Relaxed surfaces of Sc3InB (Pm-3m)

Miller indices refer to the conventional cell with roughly a = 4.7 Å. A slab's termination, or an adsorbate's site, needn't be the most stable one. Unless it was free, the lattice is the bulk crystal's, which may come from another functional.

A (100) slab (2 B, 2 In and 6 Sc atoms), relaxed in RPBE with the first 5 atoms held:
10
Lattice="4.733 0 0 0 4.733 0 0 0 21.9995" pbc="T T F"
Sc 2.366 2.366 6.321
In 0 0 6.476
Sc 2.366 0 8.566
Sc 0 2.366 8.566
B 2.366 2.366 8.566
In 0 0 10.936
Sc 2.366 2.366 10.957
Sc 2.366 0 13.141
Sc 0 2.366 13.141
B 2.366 2.366 13.292

A (100) slab (2 B, 2 In and 6 Sc atoms), relaxed in RPBE with the first 5 atoms held:
10
Lattice="4.733 0 0 0 4.733 0 0 0 21.9995" pbc="T T F"
B 2.366 2.366 6.231
Sc 2.366 0 6.378
Sc 0 2.366 6.378
In 0 0 8.566
Sc 2.366 2.366 8.566
Sc 2.366 0 10.921
Sc 0 2.366 10.921
B 2.366 2.366 10.983
In 0 0 13.027
Sc 2.366 2.366 13.207

A (100) slab with CO added as an adsorbate (4 B, 1 C, 4 In, 1 O and 12 Sc atoms), relaxed in RPBE with the first 10 atoms held:
22
Lattice="4.733 4.733 0 -4.733 4.733 0 0 0 21.9995" pbc="T T F"
Sc -2.366 2.366 6.321
Sc 2.366 2.366 6.321
In 0 0 6.476
In 0 4.733 6.476
B -2.366 2.366 8.566
Sc 0 2.366 8.566
B 2.366 2.366 8.566
Sc -2.366 4.733 8.566
Sc 2.366 4.733 8.566
Sc 0 7.099 8.566
Sc -2.368 7.096 10.896
Sc 2.366 7.089 10.918
In 0.016 4.74 10.986
In 4.715 4.74 10.985
Sc -0.056 2.396 13.098
Sc -2.37 4.674 13.077
Sc 0.054 7.132 13.095
B -2.367 2.408 13.263
Sc 2.364 4.854 13.287
B -2.367 7.042 13.416
C 2.321 3.014 14.633
O 2.284 3.952 15.45
